Relaxed structures from a DFT study of Pt at the coincidence interface of Cu(111) with β-Si3N4(0001)

They can include metastable forms and reference structures, such as a clean host or a free molecule. Learned potentials proposed many of the starting structures, and made any amorphous part.

A slab (Cu59N32PtSi24), relaxed in r2SCAN with the first 23 atoms held:
116
Lattice="7.5849 0 0 -3.7924 6.5687 0 0 0 37.65" pbc="T T F"
N 2.398 0.211 15.464
N 6.218 1.977 15.464
Si 0.215 2.674 15.516
N 0.006 4.386 15.549
N 2.779 4.402 15.464
Si -1.581 5.061 15.516
Si 1.384 5.423 15.516
Si 2.376 1.151 16.909
Si 5.415 1.488 16.909
N 1.024 2.183 16.947
N 3.798 2.197 16.91
Si 3.604 3.951 16.909
N -2.411 4.607 16.947
N 1.406 6.37 16.947
Cu 0.073 2.856 18.585
Cu -1.353 5.094 18.585
Cu 1.298 5.21 18.585
Cu 3.698 0.677 18.944
Cu 5.165 2.87 18.944
Cu 2.532 3.043 18.944
Cu 1.276 0.68 18.962
Cu 6.373 0.77 18.962
Cu 3.747 5.14 18.962
N 0.006 4.386 6.497
N 2.366 0.26 6.712
N 6.191 1.925 6.712
N 2.837 4.405 6.712
Si -0.025 2.71 6.967
Si 1.473 5.198 6.967
Si -1.431 5.252 6.967
Si 2.403 1.184 8.116
Si 5.372 1.495 8.116
Si 3.618 3.911 8.116
N 3.798 2.197 8.156
N 1.03 2.269 8.218
N -2.34 4.557 8.218
N 1.326 6.333 8.218
N 2.349 0.248 9.64
N 6.21 1.916 9.64
N 0.006 4.386 9.645
N 2.835 4.426 9.64
Si 0.184 2.659 9.695
Si -1.579 5.096 9.695
Si 1.412 5.404 9.695
Si 2.411 1.171 11.101
Si 5.38 1.509 11.101
N 1.013 2.193 11.132
N 3.798 2.197 11.111
Si 3.603 3.911 11.101
N -2.398 4.611 11.132
N 1.402 6.355 11.132
N 2.387 0.226 12.563
N 6.211 1.96 12.563
Si 0.203 2.672 12.588
N 0.006 4.386 12.589
N 2.797 4.404 12.563
Si -1.577 5.073 12.588
Si 1.392 5.414 12.588
Si 2.409 1.169 14.017
Si 5.383 1.508 14.017
N 1.01 2.185 14.038
N 3.798 2.197 14.043
Si 3.603 3.913 14.017
N -2.403 4.617 14.038
N 1.41 6.357 14.038
Cu 0.003 4.384 20.654
Cu -1.217 2.213 20.941
Cu 1.265 2.208 20.926
Cu -2.513 4.38 20.927
Cu 2.493 4.413 20.941
Cu -1.267 6.525 20.938
Cu 1.257 6.565 20.929
Cu 0.004 0.006 20.982
Cu 3.795 2.194 20.957
Cu 0 1.473 23.006
Cu 2.52 1.455 22.989
Cu 5.064 1.467 22.988
Cu -1.253 3.665 22.963
Cu 1.242 3.665 22.956
Cu 3.781 3.664 22.987
Cu -2.528 5.839 23.005
Cu -0.004 5.827 22.959
Cu 2.52 5.846 23.006
Cu 3.789 0.73 25.038
Cu 2.513 2.925 25.037
Cu 5.05 2.932 25.037
Cu 1.25 5.114 25.049
Cu 1.247 0.733 25.063
Cu 6.314 0.734 25.063
Cu -0.005 2.932 25.052
Cu -1.267 5.111 25.051
Cu 3.789 5.117 25.061
Cu 2.512 0.005 27.1
Cu 5.032 0.009 27.106
Cu 7.571 0.005 27.135
Cu 1.248 2.195 27.111
Cu 3.782 2.196 27.093
Cu 6.311 2.204 27.102
Cu -2.531 4.386 27.112
Cu -0.014 4.383 27.126
Cu 2.515 4.373 27.097
Cu 2.51 1.462 29.14
Cu -0.002 1.516 29.196
Cu 5.056 1.498 29.152
Cu 1.211 3.623 29.206
Cu 3.813 3.649 29.152
Cu -1.261 3.665 29.196
Cu -2.494 5.837 29.191
Cu -0.064 5.827 29.201
Pt 2.463 5.814 29.29
Cu 1.308 0.767 31.149
Cu 3.822 0.802 31.14
Cu 2.6 2.924 31.139
Cu 6.372 0.833 31.229
Cu 5.057 2.928 31.175
Cu 3.909 5.117 31.224

A slab (Cu59N32PtSi24), relaxed in r2SCAN with the first 23 atoms held:
116
Lattice="7.5849 0 0 -3.7924 6.5687 0 0 0 37.65" pbc="T T F"
N 2.398 0.211 15.464
N 6.218 1.977 15.464
Si 0.215 2.674 15.516
N 0.006 4.386 15.549
N 2.779 4.402 15.464
Si -1.581 5.061 15.516
Si 1.384 5.423 15.516
Si 2.376 1.151 16.909
Si 5.415 1.488 16.909
N 1.024 2.183 16.947
N 3.798 2.197 16.91
Si 3.604 3.951 16.909
N -2.411 4.607 16.947
N 1.406 6.37 16.947
Cu 0.073 2.856 18.585
Cu -1.353 5.094 18.585
Cu 1.298 5.21 18.585
Cu 3.698 0.677 18.944
Cu 5.165 2.87 18.944
Cu 2.532 3.043 18.944
Cu 1.276 0.68 18.962
Cu 6.373 0.77 18.962
Cu 3.747 5.14 18.962
N 0.006 4.386 6.497
N 2.367 0.26 6.713
N 6.192 1.925 6.713
N 2.837 4.405 6.713
Si -0.025 2.71 6.967
Si 1.473 5.197 6.967
Si -1.43 5.251 6.967
Si 2.404 1.184 8.117
Si 5.373 1.495 8.117
Si 3.619 3.911 8.117
N 3.798 2.196 8.157
N 1.031 2.269 8.219
N -2.34 4.557 8.219
N 1.327 6.332 8.219
N 2.35 0.248 9.641
N 6.21 1.916 9.641
N 0.006 4.386 9.645
N 2.835 4.425 9.641
Si 0.184 2.659 9.696
Si -1.579 5.095 9.695
Si 1.413 5.404 9.696
Si 2.412 1.17 11.101
Si 5.381 1.509 11.101
N 1.013 2.193 11.132
N 3.798 2.196 11.111
Si 3.603 3.91 11.101
N -2.397 4.61 11.132
N 1.402 6.355 11.132
N 2.387 0.226 12.563
N 6.211 1.96 12.564
Si 0.203 2.672 12.588
N 0.006 4.386 12.589
N 2.797 4.404 12.564
Si -1.577 5.072 12.588
Si 1.392 5.414 12.588
Si 2.41 1.169 14.017
Si 5.383 1.508 14.017
N 1.011 2.185 14.038
N 3.798 2.196 14.043
Si 3.603 3.913 14.017
N -2.403 4.617 14.038
N 1.41 6.357 14.038
Cu 0.006 4.387 20.654
Cu -1.214 2.215 20.941
Cu 1.267 2.209 20.925
Cu -2.51 4.383 20.927
Cu 2.496 4.416 20.939
Cu -1.265 6.528 20.94
Cu 1.26 6.567 20.928
Cu 0.005 0.008 20.983
Cu 3.798 2.197 20.958
Cu 0.005 1.476 23.007
Cu 2.524 1.459 22.987
Cu 5.069 1.471 22.989
Cu -1.247 3.669 22.961
Cu 1.248 3.668 22.954
Cu 3.786 3.668 22.987
Cu -2.523 5.841 23.007
Cu 0.001 5.829 22.961
Cu 2.523 5.848 23.006
Cu 3.795 0.735 25.037
Cu 2.521 2.928 25.037
Cu 5.057 2.937 25.036
Cu 1.258 5.116 25.05
Cu 1.26 0.739 25.061
Cu 6.322 0.736 25.061
Cu 0.003 2.936 25.051
Cu -1.26 5.113 25.055
Cu 3.795 5.122 25.06
Cu -0.004 0.011 27.137
Cu 2.521 0.009 27.107
Cu 5.049 0.009 27.106
Cu -1.269 2.205 27.096
Cu 1.258 2.2 27.114
Cu 3.786 2.2 27.098
Cu -2.531 4.395 27.116
Cu -0.005 4.39 27.131
Cu 2.524 4.393 27.102
Cu 5.053 1.471 29.125
Cu 3.791 3.679 29.149
Cu 0.004 1.518 29.171
Cu 2.509 1.455 29.15
Cu -1.259 3.676 29.188
Cu 1.245 3.67 29.178
Cu -2.505 5.836 29.2
Cu -0.014 5.832 29.189
Cu 2.49 5.815 29.17
Cu 2.566 2.907 31.124
Pt 6.323 0.73 31.205
Cu 1.276 0.761 31.167
Cu 3.771 0.771 31.157
Cu 5.016 2.924 31.154
Cu 3.789 5.094 31.166

A slab (Cu60N32PtSi24), relaxed in r2SCAN with the first 23 atoms held:
117
Lattice="7.5849 0 0 -3.7924 6.5687 0 0 0 37.65" pbc="T T F"
N 2.398 0.211 15.464
N 6.218 1.977 15.464
Si 0.215 2.674 15.516
N 0.006 4.386 15.549
N 2.779 4.402 15.464
Si -1.581 5.061 15.516
Si 1.384 5.423 15.516
Si 2.376 1.151 16.909
Si 5.415 1.488 16.909
N 1.024 2.183 16.947
N 3.798 2.197 16.91
Si 3.604 3.951 16.909
N -2.411 4.607 16.947
N 1.406 6.37 16.947
Cu 0.073 2.856 18.585
Cu -1.353 5.094 18.585
Cu 1.298 5.21 18.585
Cu 3.698 0.677 18.944
Cu 5.165 2.87 18.944
Cu 2.532 3.043 18.944
Cu 1.276 0.68 18.962
Cu 6.373 0.77 18.962
Cu 3.747 5.14 18.962
Pt 7.376 0.251 6.32
N 0.142 4.401 6.474
N 2.154 0.178 6.747
N 3.043 4.633 6.715
N 6.191 1.976 6.77
Si 0.153 2.614 6.795
Si 1.605 5.46 6.779
Si -1.312 5.163 7.002
Si 2.369 1.177 8.137
N 3.763 2.206 8.104
Si 3.67 3.936 8.127
Si 5.339 1.512 8.175
N 1.071 2.323 8.233
N -2.244 4.453 8.239
N 1.243 6.358 8.228
N 2.336 0.235 9.643
N 2.864 4.459 9.62
N 6.212 1.925 9.653
Si 0.192 2.674 9.678
N 0.024 4.391 9.684
Si -1.553 5.075 9.717
Si 1.412 5.411 9.672
Si 2.405 1.171 11.101
Si 5.384 1.506 11.11
N 1.009 2.192 11.127
N 3.796 2.196 11.09
Si 3.605 3.916 11.095
N -2.393 4.604 11.142
N 1.409 6.354 11.127
N 2.389 0.226 12.563
N 6.21 1.963 12.568
Si 0.204 2.673 12.585
N 0.007 4.387 12.598
N 2.797 4.402 12.558
Si -1.574 5.072 12.595
Si 1.392 5.415 12.583
Si 2.409 1.169 14.017
Si 5.383 1.506 14.019
N 1.01 2.184 14.037
N 3.798 2.196 14.04
Si 3.602 3.913 14.015
N -2.405 4.618 14.04
N 1.412 6.356 14.036
Cu 0.005 4.387 20.654
Cu -1.215 2.215 20.94
Cu 1.266 2.21 20.926
Cu -2.511 4.383 20.927
Cu 2.494 4.416 20.94
Cu -1.267 6.528 20.94
Cu 1.258 6.567 20.927
Cu 0.004 0.008 20.981
Cu 3.797 2.197 20.958
Cu 0.002 1.477 23.006
Cu 2.522 1.46 22.987
Cu 5.067 1.471 22.989
Cu -1.251 3.67 22.96
Cu 1.245 3.67 22.956
Cu 3.783 3.669 22.988
Cu -2.527 5.843 23.007
Cu -0.002 5.832 22.959
Cu 2.52 5.85 23.005
Cu 3.791 0.737 25.037
Cu -0.003 2.937 25.05
Cu 2.516 2.931 25.035
Cu 5.053 2.938 25.037
Cu 1.253 5.121 25.049
Cu 1.254 0.742 25.062
Cu 6.319 0.737 25.062
Cu -1.266 5.117 25.051
Cu 3.79 5.125 25.061
Cu 2.519 0.012 27.103
Cu 5.047 0.011 27.11
Cu 7.574 0.014 27.142
Cu -1.272 2.205 27.1
Cu 1.253 2.206 27.111
Cu 3.782 2.203 27.096
Cu -2.535 4.395 27.112
Cu -0.01 4.392 27.124
Cu 2.517 4.394 27.1
Cu 2.497 1.465 29.137
Cu 5.06 1.467 29.137
Cu 3.777 3.685 29.137
Cu -0.016 1.512 29.185
Cu -1.263 3.674 29.186
Cu 1.234 3.676 29.188
Cu -2.512 5.839 29.184
Cu -0.015 5.836 29.186
Cu 2.483 5.835 29.187
Cu 1.247 0.745 31.134
Cu 6.308 0.743 31.136
Cu 3.779 0.787 31.123
Cu 2.553 2.912 31.124
Cu 5.005 2.912 31.123
Cu 3.781 5.127 31.135

A slab (Cu59N32PtSi24), relaxed in r2SCAN with the first 23 atoms held:
116
Lattice="7.5849 0 0 -3.7924 6.5687 0 0 0 37.65" pbc="T T F"
N 2.398 0.211 15.464
N 6.218 1.977 15.464
Si 0.215 2.674 15.516
N 0.006 4.386 15.549
N 2.779 4.402 15.464
Si -1.581 5.061 15.516
Si 1.384 5.423 15.516
Si 2.376 1.151 16.909
Si 5.415 1.488 16.909
N 1.024 2.183 16.947
N 3.798 2.197 16.91
Si 3.604 3.951 16.909
N -2.411 4.607 16.947
N 1.406 6.37 16.947
Cu 0.073 2.856 18.585
Cu -1.353 5.094 18.585
Cu 1.298 5.21 18.585
Cu 3.698 0.677 18.944
Cu 5.165 2.87 18.944
Cu 2.532 3.043 18.944
Cu 1.276 0.68 18.962
Cu 6.373 0.77 18.962
Cu 3.747 5.14 18.962
N 0.006 4.386 6.497
N 2.366 0.26 6.712
N 6.191 1.925 6.712
N 2.837 4.405 6.712
Si -0.025 2.71 6.967
Si 1.473 5.198 6.967
Si -1.431 5.251 6.967
Si 2.403 1.184 8.116
Si 5.373 1.495 8.116
Si 3.619 3.911 8.116
N 3.798 2.197 8.157
N 1.031 2.269 8.218
N -2.34 4.557 8.218
N 1.327 6.332 8.218
N 2.35 0.248 9.64
N 6.21 1.916 9.641
N 0.006 4.386 9.645
N 2.835 4.425 9.641
Si 0.184 2.659 9.695
Si -1.579 5.095 9.695
Si 1.412 5.404 9.695
Si 2.412 1.171 11.101
Si 5.38 1.509 11.101
N 1.013 2.193 11.132
N 3.798 2.197 11.111
Si 3.603 3.911 11.101
N -2.397 4.611 11.132
N 1.402 6.355 11.132
N 2.387 0.226 12.563
N 6.211 1.96 12.563
Si 0.203 2.672 12.588
N 0.006 4.386 12.589
N 2.797 4.404 12.563
Si -1.577 5.073 12.588
Si 1.392 5.414 12.588
Si 2.409 1.169 14.017
Si 5.383 1.508 14.017
N 1.01 2.185 14.038
N 3.798 2.196 14.043
Si 3.603 3.913 14.017
N -2.403 4.617 14.038
N 1.41 6.357 14.038
Cu 0.002 4.386 20.653
Cu -1.217 2.215 20.939
Cu 1.264 2.21 20.927
Cu -2.515 4.382 20.925
Cu 2.492 4.417 20.94
Cu -1.268 6.526 20.941
Cu 1.256 6.567 20.929
Cu 0.002 0.008 20.982
Cu 3.795 2.197 20.958
Cu -0.003 1.476 23.006
Cu 2.518 1.459 22.986
Cu 5.064 1.47 22.989
Cu -1.256 3.667 22.958
Cu 1.24 3.67 22.955
Cu 3.778 3.669 22.987
Cu -2.532 5.84 23.007
Cu -0.004 5.828 22.96
Cu 2.517 5.849 23.01
Cu 3.789 0.734 25.034
Cu -0.011 2.937 25.047
Cu 2.509 2.934 25.032
Cu 5.045 2.936 25.034
Cu -1.271 5.112 25.048
Cu 1.245 0.739 25.058
Cu 6.312 0.737 25.069
Cu 1.248 5.121 25.058
Cu 3.783 5.125 25.069
Cu 5.043 0.011 27.128
Cu 1.228 2.215 27.087
Cu 3.787 2.208 27.077
Cu 6.303 2.204 27.102
Cu -0.012 4.393 27.129
Cu 2.511 4.397 27.118
Cu 5.04 4.393 27.114
Cu -1.28 6.559 27.079
Cu 7.562 0.01 27.153
Cu -0.063 1.51 29.214
Pt 2.485 1.458 29.188
Cu 5.083 1.47 29.169
Cu -1.264 3.676 29.178
Cu 1.222 3.7 29.22
Cu 3.791 3.704 29.169
Cu -2.54 5.801 29.215
Cu 0 5.813 29.218
Cu 2.484 5.837 29.221
Cu 1.208 0.729 31.225
Cu 6.309 0.734 31.199
Cu 3.84 0.8 31.219
Cu 5.056 2.942 31.155
Cu 2.596 2.957 31.219
Cu 3.774 5.134 31.198
